Relaxed structures: Fm-3m NiSi2(111) on C2/m Ni3Sn4(100)

7 cells of NiSi2(111) on 4 of Ni3Sn4(100), with [1-21] along [011]; the film is strained by +0.1% and −4.0% in the plane and +1.8% along its normal. The learned potential PET-MAD placed the film on the substrate, for up to three pairs of terminations. DFT then relaxed up to 6 Å on each side of the interface, with the rest of the substrate held and the rest of the film rigid, and the same atoms of each slab alone.

The interface (52 Ni, 56 Si and 32 Sn atoms), relaxed in r2SCAN+rVV10:
140
Lattice="4.0406 5.2005 0 -8.0812 10.401 0 0 0 38.4" pbc="T T F"
Sn -2.023 5.794 7.661
Sn 2.018 5.794 7.661
Sn -6.063 10.994 7.661
Sn -2.023 10.994 7.661
Sn -0.004 3.583 8.596
Sn -4.044 8.783 8.596
Sn -0.004 8.783 8.596
Sn -4.044 13.984 8.596
Ni -0.004 1.033 9.379
Ni -4.044 6.234 9.379
Ni -0.004 6.234 9.379
Ni -4.044 11.434 9.379
Ni -2.021 4.712 10.113
Ni 2.02 4.712 10.113
Ni -6.061 9.912 10.113
Ni -2.021 9.912 10.113
Sn -2.023 7.347 10.559
Sn 2.018 7.347 10.559
Sn -6.064 12.547 10.559
Sn -2.023 12.547 10.559
Sn -0.001 4.986 11.728
Sn -4.042 10.187 11.728
Sn -0.001 10.187 11.728
Sn -4.042 15.387 11.728
Ni -2.021 3.622 12.605
Ni 2.019 3.622 12.605
Ni -6.062 8.822 12.605
Ni -2.021 8.822 12.605
Sn -0.004 2.232 13.433
Sn -4.026 7.426 13.444
Sn -4.022 12.634 13.45
Sn -0.017 7.417 13.512
Sn -6.075 10.362 14.538
Sn -2.025 5.103 14.619
Sn 2.036 5.129 14.616
Sn -1.964 10.329 14.593
Ni -6.028 7.784 15.101
Ni -5.99 12.966 15.145
Ni -2.069 7.718 15.187
Ni 2.003 7.771 15.15
Ni -0.022 1.091 15.831
Ni -4.035 6.221 15.906
Ni -0.006 6.212 15.884
Ni -3.947 11.495 15.866
Sn 0.074 3.612 16.483
Sn -4.02 8.921 16.457
Sn -3.938 14.162 16.634
Sn -0.142 8.847 16.655
Sn -5.986 11.629 17.358
Sn -2.099 6.441 17.582
Sn 2.052 6.65 17.555
Sn -1.984 11.581 17.587
Ni -5.713 9.029 18.265
Ni 0.043 5.158 18.391
Ni -1.46 8.917 19.088
Ni -3.893 14.87 19.199
Si -3.755 9.125 19.517
Si -1.222 3.341 19.589
Si 1.998 4.695 19.628
Si -4.076 5.488 19.66
Si -0.574 6.903 19.773
Si -6.503 11.425 19.844
Si -2.98 12.884 19.76
Ni -2.273 10.833 20.53
Ni -0.549 1.257 20.618
Ni -2.819 7.225 20.554
Ni 0.651 8.696 20.607
Ni -5.147 13.126 20.624
Ni -5.77 9.413 20.71
Ni 0.039 4.953 20.78
Si -4.972 7.368 21.303
Si -4.386 11.091 21.308
Si 0.784 2.934 21.363
Si -2.106 5.2 21.358
Si 1.398 6.676 21.391
Si -1.494 8.886 21.439
Si -3.866 14.835 21.494
Si -2.272 10.86 22.844
Si -0.547 1.227 22.898
Si -2.851 7.17 22.855
Si 0.619 8.657 22.884
Si -5.746 9.387 22.93
Si -5.162 13.098 22.893
Si 0.036 4.936 22.97
Ni 0.793 2.916 23.749
Ni -2.111 5.17 23.741
Ni -4.988 7.368 23.706
Ni -4.396 11.098 23.722
Ni 1.37 6.658 23.761
Ni -1.521 8.866 23.758
Ni -3.838 14.818 23.788
Si -1.341 3.163 24.534
Si 2.111 4.636 24.539
Si -0.771 6.866 24.538
Si -3.658 9.085 24.522
Si -0.199 10.579 24.539
Si -6.529 11.319 24.535
Si -3.073 12.8 24.527
Si 0.781 2.911 26.068
Si -2.105 5.139 26.068
Si 1.358 6.625 26.068
Si -4.992 7.368 26.068
Si -1.528 8.854 26.068
Si -4.414 11.083 26.068
Si -3.837 14.797 26.068
Ni -1.353 3.134 26.86
Ni 2.111 4.62 26.86
Ni -0.775 6.849 26.86
Ni -3.661 9.078 26.86
Ni -0.198 10.564 26.86
Ni -6.548 11.306 26.86
Ni -3.084 12.792 26.86
Si -0.599 1.131 27.692
Si -0.022 4.845 27.692
Si -2.908 7.074 27.692
Si 0.556 8.56 27.692
Si -5.794 9.303 27.692
Si -2.33 10.789 27.692
Si -5.217 13.018 27.692
Si -1.345 3.146 29.227
Si 2.118 4.631 29.227
Si -0.768 6.86 29.227
Si -3.654 9.089 29.227
Si -0.191 10.575 29.227
Si -6.541 11.318 29.227
Si -3.077 12.804 29.227
Ni -0.594 1.139 29.988
Ni -0.017 4.853 29.988
Ni -2.903 7.082 29.988
Ni 0.561 8.568 29.988
Ni -5.789 9.311 29.988
Ni -2.326 10.797 29.988
Ni -5.212 13.025 29.988
Si 0.735 2.848 30.779
Si -2.151 5.077 30.779
Si 1.313 6.563 30.779
Si -5.037 7.306 30.779
Si -1.573 8.791 30.779
Si -4.46 11.02 30.779
Si -3.882 14.735 30.779

The strained slab of Fm-3m NiSi2(111) alone (28 Ni and 56 Si atoms), relaxed in r2SCAN+rVV10:
84
Lattice="4.0406 5.2005 0 -8.0812 10.401 0 0 0 24" pbc="T T F"
Si -1.266 3.232 6.575
Si 2.197 4.718 6.575
Si -4.152 5.461 6.575
Si -0.689 6.947 6.575
Si -3.575 9.175 6.575
Si -6.461 11.404 6.575
Si -2.998 12.89 6.575
Ni -0.514 1.23 7.325
Ni 0.063 4.945 7.325
Ni -2.823 7.174 7.325
Ni 0.641 8.659 7.325
Ni -5.709 9.402 7.325
Ni -2.245 10.888 7.325
Ni -5.132 13.117 7.325
Si 0.818 2.941 8.062
Si -2.069 5.17 8.062
Si 1.395 6.656 8.062
Si -4.955 7.399 8.062
Si -1.491 8.884 8.062
Si -4.378 11.113 8.062
Si -3.8 14.828 8.062
Si -0.516 1.223 9.608
Si 0.061 4.938 9.608
Si -2.825 7.166 9.608
Si 0.638 8.652 9.608
Si -5.711 9.395 9.608
Si -2.248 10.881 9.608
Si -5.134 13.11 9.608
Ni 0.815 2.935 10.429
Ni -2.071 5.164 10.429
Ni 1.393 6.65 10.429
Ni -4.957 7.392 10.429
Ni -1.493 8.878 10.429
Ni -4.38 11.107 10.429
Ni -3.802 14.822 10.429
Si -1.317 3.158 11.235
Si 2.147 4.644 11.235
Si -0.739 6.873 11.235
Si -3.625 9.102 11.235
Si -0.162 10.588 11.235
Si -6.511 11.331 11.235
Si -3.048 12.816 11.235
Si 0.813 2.924 12.761
Si -2.073 5.153 12.761
Si 1.391 6.639 12.761
Si -4.959 7.382 12.761
Si -1.496 8.867 12.761
Si -4.382 11.096 12.761
Si -3.804 14.811 12.761
Ni -1.32 3.148 13.553
Ni 2.143 4.634 13.553
Ni -0.743 6.862 13.553
Ni -3.629 9.091 13.553
Ni -0.166 10.577 13.553
Ni -6.515 11.32 13.553
Ni -3.052 12.806 13.553
Si -0.566 1.144 14.385
Si 0.011 4.859 14.385
Si -2.875 7.088 14.385
Si 0.588 8.573 14.385
Si -5.761 9.316 14.385
Si -2.298 10.802 14.385
Si -5.184 13.031 14.385
Si -1.313 3.159 15.92
Si 2.151 4.645 15.92
Si -0.736 6.874 15.92
Si -3.622 9.102 15.92
Si -0.158 10.588 15.92
Si -6.508 11.331 15.92
Si -3.045 12.817 15.92
Ni -0.561 1.152 16.681
Ni 0.016 4.867 16.681
Ni -2.87 7.095 16.681
Ni 0.593 8.581 16.681
Ni -5.756 9.324 16.681
Ni -2.293 10.81 16.681
Ni -5.179 13.039 16.681
Si 0.768 2.861 17.471
Si -2.118 5.09 17.471
Si 1.345 6.576 17.471
Si -5.004 7.319 17.471
Si -1.541 8.805 17.471
Si -4.427 11.034 17.471
Si -3.85 14.748 17.471

The interface (52 Ni, 56 Si and 32 Sn atoms), relaxed in r2SCAN+rVV10:
140
Lattice="4.0406 5.2005 0 -8.0812 10.401 0 0 0 38.4" pbc="T T F"
Sn -2.022 3.26 7.625
Sn 2.019 3.26 7.625
Sn -6.062 8.461 7.625
Sn -2.022 8.461 7.625
Ni -0.002 2.052 8.541
Ni -4.043 7.253 8.541
Ni -0.002 7.253 8.541
Ni -4.043 12.453 8.541
Sn -2.021 5.788 9.206
Sn 2.02 5.788 9.206
Sn -6.061 10.989 9.206
Sn -2.021 10.989 9.206
Sn -0.001 3.597 10.421
Sn -4.042 8.798 10.421
Sn -0.001 8.798 10.421
Sn -4.042 13.998 10.421
Ni -0.002 0.982 10.966
Ni -4.043 6.183 10.966
Ni -0.002 6.183 10.966
Ni -4.043 11.383 10.966
Ni -2.021 4.711 11.735
Ni 2.02 4.711 11.735
Ni -6.062 9.911 11.735
Ni -2.021 9.911 11.735
Sn -2.023 7.305 12.25
Sn 2.017 7.305 12.25
Sn -6.064 12.505 12.25
Sn -2.023 12.505 12.25
Sn 0.021 5.06 13.409
Sn -4.052 10.107 13.415
Sn -0.031 10.171 13.414
Sn -4.023 15.425 13.403
Ni -1.98 3.675 14.246
Ni 2.056 3.642 14.256
Ni -6.112 8.768 14.265
Ni -2.054 8.757 14.359
Sn 0.104 2.255 15.03
Sn -4.159 12.487 14.996
Sn -4.074 7.34 15.086
Sn 0.029 7.487 15.14
Sn 2.095 5.193 16.241
Sn -1.92 5.309 16.214
Sn -6.24 10.182 16.358
Sn -2.158 10.203 16.5
Ni -2.189 12.74 16.548
Ni -1.84 2.581 16.569
Ni -1.948 7.731 17.204
Ni -6.414 12.515 17.268
Ni -4.111 6.104 17.503
Ni 0.288 6.346 17.623
Ni -4.277 11.11 17.82
Sn -4.23 13.695 17.81
Sn -0.055 3.813 18.003
Sn -4.391 8.509 18.04
Sn 0.428 8.876 18.065
Ni -0.334 0.715 18.151
Si 1.778 5.808 19.528
Si -1.482 7.729 19.505
Si 1.256 1.887 19.562
Si -4.519 6.273 19.774
Si -3.854 10.247 19.907
Si -1.725 4.256 20.022
Si -3.313 13.94 20.113
Ni 0.505 3.959 20.599
Ni 0.922 7.721 20.578
Ni -4.728 12.175 20.635
Ni -0.127 0.35 20.675
Ni -5.221 8.434 20.677
Ni -1.825 9.838 20.74
Ni -2.449 6.177 20.826
Si -0.923 2.307 21.373
Si 2.59 3.799 21.375
Si -0.274 5.992 21.383
Si -6.035 10.487 21.388
Si -2.529 11.906 21.389
Si -3.147 8.191 21.494
Si 0.257 9.697 21.527
Si -0.123 0.325 22.933
Si 0.474 4.003 22.903
Si 1.011 7.712 22.905
Si -4.727 12.193 22.93
Si -2.41 6.234 23.041
Si -5.281 8.463 22.963
Si -1.834 9.922 22.992
Ni -0.888 2.32 23.763
Ni 2.607 3.791 23.77
Ni -0.264 5.999 23.794
Ni 0.294 9.712 23.847
Ni -6.063 10.474 23.762
Ni -2.595 11.952 23.767
Ni -3.177 8.24 23.851
Si 1.26 2.083 24.558
Si -1.605 4.305 24.601
Si 1.859 5.793 24.586
Si -4.512 6.527 24.595
Si -1.032 8 24.598
Si -3.933 10.258 24.586
Si -3.347 13.964 24.573
Si -0.855 2.314 26.119
Si 2.608 3.8 26.119
Si -0.278 6.029 26.119
Si -3.164 8.258 26.119
Si 0.299 9.744 26.119
Si -6.05 10.487 26.119
Si -2.587 11.972 26.119
Ni 1.278 2.091 26.912
Ni -1.608 4.319 26.912
Ni 1.855 5.805 26.912
Ni -4.494 6.548 26.912
Ni -1.031 8.034 26.912
Ni -3.917 10.263 26.912
Ni -3.34 13.977 26.912
Si -0.053 0.38 27.744
Si 0.524 4.094 27.744
Si -2.362 6.323 27.744
Si 1.102 7.809 27.744
Si -5.248 8.552 27.744
Si -1.784 10.038 27.744
Si -4.67 12.267 27.744
Si 1.271 2.079 29.279
Si -1.615 4.308 29.279
Si 1.848 5.794 29.279
Si -4.501 6.537 29.279
Si -1.038 8.023 29.279
Si -3.924 10.252 29.279
Si -3.347 13.966 29.279
Ni -0.058 0.372 30.04
Ni 0.519 4.086 30.04
Ni -2.367 6.315 30.04
Ni 1.097 7.801 30.04
Ni -5.253 8.544 30.04
Ni -1.789 10.03 30.04
Ni -4.676 12.259 30.04
Si -0.81 2.377 30.83
Si 2.654 3.863 30.83
Si -0.233 6.092 30.83
Si -3.119 8.32 30.83
Si 0.345 9.806 30.83
Si -6.005 10.549 30.83
Si -2.542 12.035 30.83

The interface (52 Ni, 56 Si and 32 Sn atoms), relaxed in r2SCAN+rVV10:
140
Lattice="4.0406 5.2005 0 -8.0812 10.401 0 0 0 38.4" pbc="T T F"
Sn -0.003 3.753 7.534
Sn -4.043 8.953 7.534
Sn -0.003 8.953 7.534
Sn -4.043 14.154 7.534
Ni 0 1.063 8.318
Ni -4.041 6.263 8.318
Ni 0 6.264 8.318
Ni -4.041 11.464 8.318
Ni -2.022 4.776 8.99
Ni 2.018 4.776 8.99
Ni -6.063 9.976 8.99
Ni -2.022 9.976 8.99
Sn -2.022 7.406 9.286
Sn 2.018 7.406 9.286
Sn -6.063 12.607 9.286
Sn -2.022 12.607 9.286
Sn -0.001 4.99 10.604
Sn -4.041 10.19 10.604
Sn -0.001 10.19 10.604
Sn -4.041 15.391 10.604
Ni -2.02 3.611 11.438
Ni 2.02 3.611 11.438
Ni -6.061 8.811 11.438
Ni -2.02 8.811 11.438
Sn 0 2.22 12.246
Sn -4.041 7.42 12.246
Sn 0 7.421 12.246
Sn -4.041 12.621 12.246
Sn 2.079 5.137 13.447
Sn -2.023 5.172 13.416
Sn -2.02 10.36 13.415
Sn -6.086 10.32 13.469
Ni 2.031 7.715 13.898
Ni -2.018 7.779 13.943
Ni -2.041 12.926 13.935
Ni -6.028 12.909 13.951
Ni -4.048 6.266 14.735
Ni 0.017 6.305 14.699
Ni 0.036 1.026 14.79
Ni -4.042 11.439 14.826
Sn 0.014 3.607 15.112
Sn -4.052 8.838 15.218
Sn 0.049 8.884 15.232
Sn -4.076 14.072 15.42
Sn 2.121 6.443 16.446
Sn -2.029 6.616 16.387
Sn -2.028 11.67 16.39
Sn -6.076 11.587 16.49
Ni -0.002 5.181 16.956
Ni -4.008 5.273 17.305
Ni -3.991 10.23 17.36
Sn -1.988 3.796 17.703
Sn -5.911 8.764 17.982
Sn -1.813 9.002 18.049
Sn 1.578 3.589 18.064
Ni -4.15 15.213 18.504
Si -4.3 5.931 19.59
Si -3.916 9.812 19.7
Si -6.862 11.743 19.809
Si -3.492 13.443 19.938
Si 2.02 5.299 19.995
Si -0.946 7.335 19.97
Si -1.548 3.728 20.16
Ni -5.219 7.971 20.563
Ni 0.625 3.471 20.736
Ni -1.776 9.456 20.669
Ni -4.689 11.682 20.732
Ni -2.326 5.746 20.85
Ni 1.143 7.199 20.855
Ni -4.049 15.384 20.968
Si -3.111 7.764 21.407
Si -2.489 11.469 21.36
Si -0.173 5.47 21.527
Si 0.338 9.248 21.459
Si -5.931 9.946 21.505
Si -0.725 1.812 21.559
Si -5.396 13.674 21.593
Si -5.192 7.966 22.917
Si -1.76 9.472 22.965
Si -4.614 11.683 23.006
Si 0.593 3.509 23.052
Si -2.322 5.761 23.074
Si 1.145 7.231 23.09
Si -4.025 15.401 23.155
Ni -3.08 7.774 23.848
Ni -2.476 11.482 23.816
Ni -0.748 1.824 23.904
Ni -0.18 5.5 23.894
Ni 0.369 9.24 23.86
Ni -5.916 9.961 23.878
Ni -5.369 13.681 23.92
Si -0.951 7.529 24.645
Si -1.531 3.819 24.67
Si 1.954 5.301 24.678
Si -4.402 6.057 24.65
Si -3.791 9.773 24.663
Si -6.69 11.97 24.674
Si -3.217 13.46 24.667
Si -0.746 1.824 26.198
Si -0.169 5.539 26.198
Si -3.055 7.768 26.198
Si 0.409 9.254 26.198
Si -5.941 9.996 26.198
Si -2.478 11.482 26.198
Si -5.364 13.711 26.198
Ni -1.499 3.829 26.99
Ni 1.965 5.315 26.99
Ni -4.385 6.058 26.99
Ni -0.921 7.544 26.99
Ni -3.808 9.773 26.99
Ni -6.694 12.002 26.99
Ni -3.23 13.487 26.99
Si 0.634 3.604 27.822
Si -2.252 5.833 27.822
Si 1.211 7.319 27.822
Si -5.139 8.062 27.822
Si -1.675 9.548 27.822
Si -4.561 11.776 27.822
Si -3.984 15.491 27.822
Si -1.506 3.818 29.357
Si 1.958 5.304 29.357
Si -4.392 6.047 29.357
Si -0.928 7.533 29.357
Si -3.815 9.761 29.357
Si -6.701 11.99 29.357
Si -3.237 13.476 29.357
Ni 0.629 3.596 30.118
Ni -2.257 5.825 30.118
Ni 1.206 7.311 30.118
Ni -5.144 8.054 30.118
Ni -1.68 9.54 30.118
Ni -4.566 11.769 30.118
Ni -3.989 15.483 30.118
Si -0.701 1.887 30.908
Si -0.123 5.602 30.908
Si -3.009 7.83 30.908
Si 0.454 9.316 30.908
Si -5.896 10.059 30.908
Si -2.432 11.545 30.908
Si -5.318 13.774 30.908
